Relaxed surfaces of Ni6CdZnB4 (Cm)

Miller indices refer to the conventional cell with roughly a = 9.5 Å, b = 2.9 Å, c = 8.6 Å, beta = 101.3°. A slab's termination, or an adsorbate's site, needn't be the most stable one. Unless it was free, the lattice is the bulk crystal's, which may come from another functional.

A (001) slab (8 B, 2 Cd, 12 Ni and 2 Zn atoms), relaxed in r2SCAN with the first 12 atoms held:
24
Lattice="2.8808 0 0 -1.4404 4.7584 0 0 0 30.844" pbc="T T F"
Cd 0 2.193 5.878
Ni 1.44 0.504 7.675
Ni 1.44 3.063 7.947
B 0 1.769 8.485
B 0 0.016 9.042
Ni 1.44 1.305 10.003
Ni 0 3.445 9.969
B 1.44 4.716 10.908
B 1.44 2.958 11.496
Ni 0 1.673 12.034
Ni 0 4.204 12.318
Zn 1.44 2.678 13.938
Cd 0 0.454 14.406
Ni 0 3.56 16.096
Ni 1.44 1.397 16.424
B 0 0.091 16.951
B 1.44 3.107 17.53
Ni 0 1.756 18.42
Ni 0 4.38 18.476
B 1.44 3.029 19.389
B 1.44 1.27 19.905
Ni 1.44 4.718 20.513
Ni 0 2.51 20.78
Zn 1.44 0.967 22.179

A (001) slab with H added as an adsorbate (24 B, 6 Cd, 1 H, 36 Ni and 6 Zn atoms), relaxed in r2SCAN with the first 36 atoms held:
73
Lattice="-4.3212 4.7584 0 -4.3212 -4.7584 0 0 0 30.844" pbc="T T F"
Zn -7.202 0.945 6.163
Zn -4.321 0.945 6.163
Zn -1.44 0.945 6.163
Ni -4.321 -2.266 7.558
Ni -5.762 2.493 7.558
Ni -2.881 2.493 7.558
Ni -5.762 -0.059 7.833
Ni -2.881 -0.059 7.833
Ni -4.321 4.699 7.833
B -7.202 1.25 8.434
B -4.321 1.25 8.434
B -1.44 1.25 8.434
B -5.762 -1.749 8.954
B -2.881 -1.749 8.954
B -4.321 3.01 8.954
Ni -4.321 -3.023 9.909
Ni -7.202 -0.404 9.875
Ni -4.321 -0.404 9.875
Ni -1.44 -0.404 9.875
Ni -5.762 1.735 9.909
Ni -2.881 1.735 9.909
B -5.762 -1.67 10.819
B -2.881 -1.67 10.819
B -4.321 3.089 10.819
B -4.321 -4.676 11.386
B -5.762 0.082 11.386
B -2.881 0.082 11.386
Ni -7.202 1.39 11.92
Ni -4.321 1.39 11.92
Ni -1.44 1.39 11.92
Ni -7.202 -1.201 12.25
Ni -4.321 -1.201 12.25
Ni -1.44 -1.201 12.25
Cd -4.321 -4.304 13.938
Cd -5.762 0.454 13.938
Cd -2.881 0.454 13.938
Zn -5.762 -2.077 14.409
Zn -2.885 -2.079 14.406
Zn -4.317 2.68 14.406
Ni -7.199 -0.552 16.049
Ni -4.325 -0.552 16.049
Ni -1.44 -0.555 16.015
Ni -4.334 -3.084 16.305
Ni -5.762 1.671 16.294
Ni -2.868 1.675 16.305
B -2.882 -1.809 16.841
B -4.32 2.949 16.841
B -5.762 -1.805 16.872
B -2.869 -0.046 17.437
B -4.333 4.712 17.437
B -5.762 -0.056 17.456
Ni -1.44 -1.329 18.348
Ni -7.196 1.292 18.3
Ni -4.328 1.292 18.3
Ni -1.44 1.305 18.336
Ni -7.227 -1.328 18.425
Ni -4.296 -1.328 18.425
B -4.313 -4.727 19.288
B -5.762 -0.013 19.301
B -2.889 0.031 19.288
B -5.762 1.741 19.817
B -4.286 -2.964 19.86
B -2.916 1.795 19.86
Ni -5.762 -1.716 20.432
Ni -2.799 -1.674 20.44
Ni -4.403 3.085 20.44
Ni -7.194 0.506 20.655
Ni -4.329 0.506 20.655
Ni -1.44 0.518 20.666
H -1.44 -0.969 21.358
Cd -4.288 -2.653 22.475
Cd -2.914 2.106 22.475
Cd -5.762 1.607 22.655

A (001) slab with H added as an adsorbate (24 B, 6 Cd, 1 H, 36 Ni and 6 Zn atoms), relaxed in r2SCAN with the first 36 atoms held:
73
Lattice="-4.3212 4.7584 0 -4.3212 -4.7584 0 0 0 30.844" pbc="T T F"
Zn -7.202 0.945 6.163
Zn -4.321 0.945 6.163
Zn -1.44 0.945 6.163
Ni -4.321 -2.266 7.558
Ni -5.762 2.493 7.558
Ni -2.881 2.493 7.558
Ni -5.762 -0.059 7.833
Ni -2.881 -0.059 7.833
Ni -4.321 4.699 7.833
B -7.202 1.25 8.434
B -4.321 1.25 8.434
B -1.44 1.25 8.434
B -5.762 -1.749 8.954
B -2.881 -1.749 8.954
B -4.321 3.01 8.954
Ni -4.321 -3.023 9.909
Ni -7.202 -0.404 9.875
Ni -4.321 -0.404 9.875
Ni -1.44 -0.404 9.875
Ni -5.762 1.735 9.909
Ni -2.881 1.735 9.909
B -5.762 -1.67 10.819
B -2.881 -1.67 10.819
B -4.321 3.089 10.819
B -4.321 -4.676 11.386
B -5.762 0.082 11.386
B -2.881 0.082 11.386
Ni -7.202 1.39 11.92
Ni -4.321 1.39 11.92
Ni -1.44 1.39 11.92
Ni -7.202 -1.201 12.25
Ni -4.321 -1.201 12.25
Ni -1.44 -1.201 12.25
Cd -4.321 -4.304 13.938
Cd -5.762 0.454 13.938
Cd -2.881 0.454 13.938
Zn -5.763 -2.079 14.403
Zn -2.879 -2.079 14.403
Zn -4.321 2.68 14.403
Ni -7.188 -0.55 16.028
Ni -4.321 -0.55 16.034
Ni -1.454 -0.55 16.028
Ni -4.321 -3.078 16.292
Ni -5.755 1.677 16.309
Ni -2.888 1.677 16.309
B -4.321 2.954 16.846
B -5.758 -1.8 16.854
B -2.884 -1.8 16.854
B -4.321 4.719 17.394
B -5.754 -0.044 17.455
B -2.889 -0.044 17.455
Ni -7.198 1.304 18.312
Ni -1.445 1.304 18.312
Ni -7.208 -1.319 18.387
Ni -4.321 -1.311 18.405
Ni -1.434 -1.319 18.387
Ni -4.321 1.3 18.351
B -4.321 -4.727 19.198
B -5.771 0.03 19.319
B -2.871 0.03 19.319
B -4.321 -2.933 19.838
B -5.776 1.766 19.879
B -2.866 1.766 19.879
Ni -5.773 -1.682 20.41
Ni -2.87 -1.682 20.41
Ni -4.321 3.101 20.439
Ni -7.305 0.509 20.648
Ni -1.338 0.509 20.648
Ni -4.321 0.526 20.717
H -4.321 4.464 21.512
Cd -5.838 2.049 22.48
Cd -2.805 2.049 22.48
Cd -4.321 -1.589 22.58

A (001) slab with H added as an adsorbate (24 B, 6 Cd, 1 H, 36 Ni and 6 Zn atoms), relaxed in r2SCAN with the first 36 atoms held:
73
Lattice="-4.3212 4.7584 0 -4.3212 -4.7584 0 0 0 30.844" pbc="T T F"
Cd -4.321 -2.565 5.878
Cd -5.762 2.193 5.878
Cd -2.881 2.193 5.878
Ni -7.202 0.504 7.675
Ni -4.321 0.504 7.675
Ni -1.44 0.504 7.675
Ni -5.762 -1.696 7.947
Ni -2.881 -1.696 7.947
Ni -4.321 3.063 7.947
B -4.321 -2.99 8.485
B -5.762 1.769 8.485
B -2.881 1.769 8.485
B -4.321 -4.743 9.042
B -5.762 0.016 9.042
B -2.881 0.016 9.042
Ni -7.202 -1.313 9.969
Ni -4.321 -1.313 9.969
Ni -1.44 -1.313 9.969
Ni -7.202 1.305 10.003
Ni -4.321 1.305 10.003
Ni -1.44 1.305 10.003
B -5.762 -0.042 10.908
B -2.881 -0.042 10.908
B -4.321 4.716 10.908
B -5.762 -1.8 11.496
B -2.881 -1.8 11.496
B -4.321 2.958 11.496
Ni -4.321 -3.086 12.034
Ni -5.762 1.673 12.034
Ni -2.881 1.673 12.034
Ni -7.202 -0.554 12.318
Ni -4.321 -0.554 12.318
Ni -1.44 -0.554 12.318
Zn -5.762 -2.08 13.938
Zn -2.881 -2.08 13.938
Zn -4.321 2.678 13.938
Cd -4.321 -4.308 14.404
Cd -5.764 0.454 14.406
Cd -2.879 0.454 14.406
Ni -7.193 -1.207 16.094
Ni -4.321 -1.202 16.095
Ni -1.449 -1.207 16.094
Ni -7.22 1.389 16.429
Ni -4.321 1.389 16.415
Ni -1.422 1.389 16.429
B -5.757 0.084 16.944
B -2.885 0.084 16.944
B -4.321 -4.68 16.953
B -5.751 -1.66 17.535
B -2.892 -1.66 17.535
B -4.321 3.098 17.516
Ni -5.766 1.748 18.397
Ni -2.877 1.748 18.397
Ni -4.321 -3.023 18.467
Ni -7.187 -0.393 18.462
Ni -4.321 -0.388 18.491
Ni -1.455 -0.393 18.462
B -5.749 -1.743 19.401
B -2.894 -1.743 19.401
B -4.321 3.026 19.357
B -7.184 1.257 19.906
B -4.321 1.253 19.883
B -1.458 1.257 19.906
Ni -5.761 -0.047 20.524
Ni -2.881 -0.047 20.524
Ni -4.321 4.721 20.47
Ni -5.732 2.515 20.75
Ni -2.911 2.515 20.75
Ni -4.321 -2.253 20.872
Zn -7.152 0.991 22.171
Zn -4.321 0.998 22.187
Zn -1.49 0.991 22.171
H -4.321 -2.532 22.485

A (001) slab (24 B, 6 Cd, 36 Ni and 6 Zn atoms), relaxed in r2SCAN with the first 36 atoms held:
72
Lattice="-4.3212 4.7584 0 -4.3212 -4.7584 0 0 0 30.844" pbc="T T F"
Zn -7.202 0.945 6.163
Zn -4.321 0.945 6.163
Zn -1.44 0.945 6.163
Ni -4.321 -2.266 7.558
Ni -5.762 2.493 7.558
Ni -2.881 2.493 7.558
Ni -5.762 -0.059 7.833
Ni -2.881 -0.059 7.833
Ni -4.321 4.699 7.833
B -7.202 1.25 8.434
B -4.321 1.25 8.434
B -1.44 1.25 8.434
B -5.762 -1.749 8.954
B -2.881 -1.749 8.954
B -4.321 3.01 8.954
Ni -4.321 -3.023 9.909
Ni -7.202 -0.404 9.875
Ni -4.321 -0.404 9.875
Ni -1.44 -0.404 9.875
Ni -5.762 1.735 9.909
Ni -2.881 1.735 9.909
B -5.762 -1.67 10.819
B -2.881 -1.67 10.819
B -4.321 3.089 10.819
B -4.321 -4.676 11.386
B -5.762 0.082 11.386
B -2.881 0.082 11.386
Ni -7.202 1.39 11.92
Ni -4.321 1.39 11.92
Ni -1.44 1.39 11.92
Ni -7.202 -1.201 12.25
Ni -4.321 -1.201 12.25
Ni -1.44 -1.201 12.25
Cd -4.321 -4.304 13.938
Cd -5.762 0.454 13.938
Cd -2.881 0.454 13.938
Zn -5.762 -2.078 14.406
Zn -2.881 -2.079 14.406
Zn -4.321 2.68 14.406
Ni -7.202 -0.553 16.032
Ni -4.322 -0.553 16.035
Ni -1.441 -0.553 16.035
Ni -4.322 -3.088 16.303
Ni -5.761 1.671 16.303
Ni -2.881 1.67 16.305
B -5.762 -1.81 16.849
B -2.881 -1.811 16.85
B -4.322 2.948 16.85
B -5.763 -0.056 17.445
B -2.881 -0.056 17.445
B -4.32 4.703 17.445
Ni -7.203 1.284 18.312
Ni -4.323 1.283 18.314
Ni -1.44 1.283 18.314
Ni -7.203 -1.338 18.389
Ni -4.322 -1.338 18.393
Ni -1.44 -1.338 18.393
B -5.763 -0.001 19.302
B -2.881 -0.001 19.302
B -4.321 4.757 19.302
B -2.881 1.754 19.85
B -4.323 -3.001 19.853
B -5.762 1.758 19.853
Ni -5.769 -1.713 20.402
Ni -2.881 -1.712 20.404
Ni -4.315 3.046 20.402
Ni -7.203 0.493 20.655
Ni -4.322 0.49 20.659
Ni -1.441 0.49 20.659
Cd -4.323 -2.585 22.467
Cd -2.881 2.121 22.469
Cd -5.762 2.173 22.467

A (001) slab with CH3 added as an adsorbate (24 B, 1 C, 6 Cd, 3 H, 36 Ni and 6 Zn atoms), relaxed in r2SCAN with the first 36 atoms held:
76
Lattice="-4.3212 4.7584 0 -4.3212 -4.7584 0 0 0 30.844" pbc="T T F"
Cd -4.321 -2.565 5.878
Cd -5.762 2.193 5.878
Cd -2.881 2.193 5.878
Ni -7.202 0.504 7.675
Ni -4.321 0.504 7.675
Ni -1.44 0.504 7.675
Ni -5.762 -1.696 7.947
Ni -2.881 -1.696 7.947
Ni -4.321 3.063 7.947
B -4.321 -2.99 8.485
B -5.762 1.769 8.485
B -2.881 1.769 8.485
B -4.321 -4.743 9.042
B -5.762 0.016 9.042
B -2.881 0.016 9.042
Ni -7.202 -1.313 9.969
Ni -4.321 -1.313 9.969
Ni -1.44 -1.313 9.969
Ni -7.202 1.305 10.003
Ni -4.321 1.305 10.003
Ni -1.44 1.305 10.003
B -5.762 -0.042 10.908
B -2.881 -0.042 10.908
B -4.321 4.716 10.908
B -5.762 -1.8 11.496
B -2.881 -1.8 11.496
B -4.321 2.958 11.496
Ni -4.321 -3.086 12.034
Ni -5.762 1.673 12.034
Ni -2.881 1.673 12.034
Ni -7.202 -0.554 12.318
Ni -4.321 -0.554 12.318
Ni -1.44 -0.554 12.318
Zn -5.762 -2.08 13.938
Zn -2.881 -2.08 13.938
Zn -4.321 2.678 13.938
Cd -4.321 -4.304 14.411
Cd -5.765 0.455 14.405
Cd -2.877 0.455 14.405
Ni -7.203 -1.202 16.098
Ni -4.321 -1.201 16.08
Ni -1.439 -1.202 16.098
Ni -7.205 1.391 16.432
Ni -4.321 1.397 16.414
Ni -1.437 1.391 16.432
B -4.321 -4.677 16.965
B -5.757 0.091 16.951
B -2.885 0.091 16.951
B -5.758 -1.656 17.525
B -2.883 -1.656 17.525
B -4.321 3.1 17.543
Ni -4.321 -3.006 18.444
Ni -4.321 -0.393 18.446
Ni -5.743 1.761 18.425
Ni -2.899 1.761 18.425
Ni -7.186 -0.384 18.475
Ni -1.455 -0.384 18.474
B -5.756 -1.716 19.381
B -2.886 -1.716 19.381
B -4.321 3.034 19.418
B -7.179 1.274 19.898
B -1.463 1.274 19.898
B -4.321 1.336 20.072
Ni -5.715 -0.001 20.492
Ni -2.926 0 20.492
Ni -4.321 4.742 20.472
Ni -4.321 -2.223 20.791
Ni -5.813 2.556 20.769
Ni -2.828 2.556 20.769
Zn -7.204 0.913 22.145
Zn -1.437 0.913 22.145
Zn -4.32 -0.293 22.509
C -4.315 -0.119 24.464
H -4.31 0.933 24.757
H -5.199 -0.591 24.896
H -3.434 -0.6 24.892

A (001) slab with CH3 added as an adsorbate (24 B, 1 C, 6 Cd, 3 H, 36 Ni and 6 Zn atoms), relaxed in r2SCAN with the first 36 atoms held:
76
Lattice="-4.3212 4.7584 0 -4.3212 -4.7584 0 0 0 30.844" pbc="T T F"
Zn -7.202 0.945 6.163
Zn -4.321 0.945 6.163
Zn -1.44 0.945 6.163
Ni -4.321 -2.266 7.558
Ni -5.762 2.493 7.558
Ni -2.881 2.493 7.558
Ni -5.762 -0.059 7.833
Ni -2.881 -0.059 7.833
Ni -4.321 4.699 7.833
B -7.202 1.25 8.434
B -4.321 1.25 8.434
B -1.44 1.25 8.434
B -5.762 -1.749 8.954
B -2.881 -1.749 8.954
B -4.321 3.01 8.954
Ni -4.321 -3.023 9.909
Ni -7.202 -0.404 9.875
Ni -4.321 -0.404 9.875
Ni -1.44 -0.404 9.875
Ni -5.762 1.735 9.909
Ni -2.881 1.735 9.909
B -5.762 -1.67 10.819
B -2.881 -1.67 10.819
B -4.321 3.089 10.819
B -4.321 -4.676 11.386
B -5.762 0.082 11.386
B -2.881 0.082 11.386
Ni -7.202 1.39 11.92
Ni -4.321 1.39 11.92
Ni -1.44 1.39 11.92
Ni -7.202 -1.201 12.25
Ni -4.321 -1.201 12.25
Ni -1.44 -1.201 12.25
Cd -4.321 -4.304 13.938
Cd -5.762 0.454 13.938
Cd -2.881 0.454 13.938
Zn -5.762 -2.08 14.403
Zn -2.876 -2.079 14.407
Zn -4.327 2.68 14.407
Ni -7.204 -0.556 16.022
Ni -4.32 -0.556 16.022
Ni -1.44 -0.55 16.044
Ni -4.311 -3.087 16.301
Ni -5.762 1.673 16.317
Ni -2.891 1.671 16.301
B -5.762 -1.814 16.845
B -2.877 -1.803 16.853
B -4.325 2.955 16.853
B -5.762 -0.057 17.434
B -2.882 -0.045 17.444
B -4.32 4.713 17.444
Ni -7.21 1.288 18.34
Ni -4.313 1.288 18.34
Ni -1.44 1.286 18.308
Ni -7.215 -1.327 18.362
Ni -4.308 -1.327 18.362
Ni -1.44 -1.326 18.423
B -8.637 -0.002 19.31
B -5.762 0.002 19.279
B -2.886 -0.002 19.31
B -5.762 1.756 19.845
B -4.328 -3.029 19.918
B -2.874 1.729 19.918
Ni -5.762 -1.739 20.309
Ni -2.902 -1.722 20.406
Ni -4.3 3.037 20.406
Ni -1.44 0.464 20.64
Ni -7.175 0.48 20.677
Ni -4.348 0.48 20.677
Cd -5.762 2.208 22.429
Cd -4.327 -1.725 22.516
Cd -2.875 3.033 22.516
C -5.762 -2.027 24.432
H -5.762 -3.09 24.669
H -6.619 -1.562 24.93
H -4.904 -1.562 24.93

A (001) slab (24 B, 6 Cd, 36 Ni and 6 Zn atoms), relaxed in r2SCAN with the first 36 atoms held:
72
Lattice="-4.3212 4.7584 0 -4.3212 -4.7584 0 0 0 30.844" pbc="T T F"
Cd -4.321 -2.565 5.878
Cd -5.762 2.193 5.878
Cd -2.881 2.193 5.878
Ni -7.202 0.504 7.675
Ni -4.321 0.504 7.675
Ni -1.44 0.504 7.675
Ni -5.762 -1.696 7.947
Ni -2.881 -1.696 7.947
Ni -4.321 3.063 7.947
B -4.321 -2.99 8.485
B -5.762 1.769 8.485
B -2.881 1.769 8.485
B -4.321 -4.743 9.042
B -5.762 0.016 9.042
B -2.881 0.016 9.042
Ni -7.202 -1.313 9.969
Ni -4.321 -1.313 9.969
Ni -1.44 -1.313 9.969
Ni -7.202 1.305 10.003
Ni -4.321 1.305 10.003
Ni -1.44 1.305 10.003
B -5.762 -0.042 10.908
B -2.881 -0.042 10.908
B -4.321 4.716 10.908
B -5.762 -1.8 11.496
B -2.881 -1.8 11.496
B -4.321 2.958 11.496
Ni -4.321 -3.086 12.034
Ni -5.762 1.673 12.034
Ni -2.881 1.673 12.034
Ni -7.202 -0.554 12.318
Ni -4.321 -0.554 12.318
Ni -1.44 -0.554 12.318
Zn -5.762 -2.08 13.938
Zn -2.881 -2.08 13.938
Zn -4.321 2.678 13.938
Cd -4.321 -4.305 14.406
Cd -5.762 0.453 14.406
Cd -2.88 0.453 14.406
Ni -7.2 -1.203 16.096
Ni -4.321 -1.202 16.098
Ni -1.442 -1.203 16.096
Ni -7.203 1.391 16.425
Ni -4.321 1.391 16.424
Ni -1.438 1.391 16.425
B -4.321 -4.674 16.951
B -5.76 0.087 16.954
B -2.881 0.087 16.954
B -5.761 -1.656 17.532
B -2.88 -1.656 17.532
B -4.321 3.102 17.531
Ni -4.321 -3.008 18.424
Ni -5.761 1.753 18.42
Ni -2.881 1.753 18.42
Ni -7.2 -0.384 18.477
Ni -4.321 -0.384 18.48
Ni -1.441 -0.384 18.476
B -5.762 -1.736 19.392
B -2.88 -1.736 19.392
B -4.321 3.023 19.39
B -7.201 1.261 19.907
B -4.321 1.262 19.908
B -1.441 1.261 19.907
Ni -5.763 -0.047 20.516
Ni -2.878 -0.047 20.516
Ni -4.321 4.712 20.512
Ni -4.321 -2.254 20.782
Ni -5.761 2.502 20.781
Ni -2.88 2.502 20.781
Zn -7.208 0.964 22.184
Zn -4.32 0.955 22.183
Zn -1.434 0.964 22.184
